Relaxed surfaces of SnCu3Zn4Ni2 (R3m)

Miller indices refer to the conventional cell with roughly a = 4.2 Å, c = 25.8 Å. A slab's termination, or an adsorbate's site, needn't be the most stable one. Unless it was free, the lattice is the bulk crystal's, which may come from another functional.

A (0001) slab (3 Cu, 2 Ni, 1 Sn and 4 Zn atoms), relaxed in RPBE with the first 5 atoms held:
10
Lattice="4.2665 0 0 -2.1333 3.6949 0 0 0 22.0715" pbc="T T F"
Sn 0 0 5.815
Ni 0 2.463 6.921
Zn 2.133 1.232 7.696
Cu 0 0 8.602
Zn 0 2.463 9.392
Ni 2.133 1.232 10.267
Zn 0 0 11.028
Cu 0 2.463 12.148
Zn 2.133 1.232 12.854
Cu 0 0 13.434

A (0001) slab (3 Cu, 2 Ni, 1 Sn and 4 Zn atoms), relaxed in RPBE with the first 6 atoms held:
10
Lattice="4.2665 0 0 -2.1333 3.6949 0 0 0 22.0715" pbc="T T F"
Cu 0 0 6.064
Zn 2.133 1.232 6.685
Cu 0 2.463 7.385
Zn 0 0 8.467
Ni 2.133 1.232 9.279
Zn 0 2.463 10.18
Cu 0 0 11
Zn 2.133 1.232 11.883
Ni 0 2.463 12.655
Sn 0 0 13.772

A (0001) slab with H added as an adsorbate (9 Cu, 1 H, 6 Ni, 3 Sn and 12 Zn atoms), relaxed in RPBE with the first 15 atoms held:
31
Lattice="0 7.3899 0 -6.3998 3.6949 0 0 0 22.0715" pbc="T T F"
Sn 0 0 5.815
Sn -2.133 3.695 5.815
Sn -4.267 7.39 5.815
Ni -4.267 2.463 6.921
Ni 0 2.463 6.921
Ni -2.133 6.158 6.921
Zn -2.133 1.232 7.696
Zn -4.267 4.927 7.696
Zn 0 4.927 7.696
Cu 0 0 8.602
Cu -2.133 3.695 8.602
Cu -4.267 7.39 8.602
Zn -4.267 2.463 9.392
Zn 0 2.463 9.392
Zn -2.133 6.158 9.392
Ni -2.13 1.261 10.213
Ni -6.373 8.609 10.213
Ni -4.308 4.902 10.407
Zn -2.115 3.763 11.036
Zn -4.198 7.371 11.036
Zn -0.054 7.359 11.071
Cu -4.195 2.484 11.999
Cu -6.346 6.21 11.999
Cu -2.119 6.167 12.343
Zn -2.056 1.287 12.782
Zn -6.313 8.661 12.782
Zn -4.261 4.93 13.04
Cu -2.008 3.732 13.442
Cu -4.172 7.48 13.442
Cu -6.373 3.71 13.539
H -5.188 4.394 14.449

A (0001) slab with H added as an adsorbate (9 Cu, 1 H, 6 Ni, 3 Sn and 12 Zn atoms), relaxed in RPBE with the first 18 atoms held:
31
Lattice="0 7.3899 0 -6.3998 3.6949 0 0 0 22.0715" pbc="T T F"
Cu 0 0 6.064
Cu -2.133 3.695 6.064
Cu -4.267 7.39 6.064
Zn -2.133 1.232 6.685
Zn -4.267 4.927 6.685
Zn 0 4.927 6.685
Cu -4.267 2.463 7.385
Cu 0 2.463 7.385
Cu -2.133 6.158 7.385
Zn 0 0 8.467
Zn -2.133 3.695 8.467
Zn -4.267 7.39 8.467
Ni -2.133 1.232 9.279
Ni -4.267 4.927 9.279
Ni 0 4.927 9.279
Zn -4.267 2.463 10.18
Zn 0 2.463 10.18
Zn -2.133 6.158 10.18
Cu -0.004 0.009 11.025
Cu -2.127 3.686 11.025
Cu -4.269 7.388 11.045
Zn -2.122 1.238 11.865
Zn -4.28 4.924 11.871
Zn -0.009 4.916 11.871
Ni -2.15 6.151 12.628
Ni -4.282 9.842 12.628
Ni -0.013 2.456 12.699
Sn -2.217 3.728 13.835
Sn -0.013 7.301 13.835
Sn -4.159 7.452 13.881
H -6.074 6.347 14.176
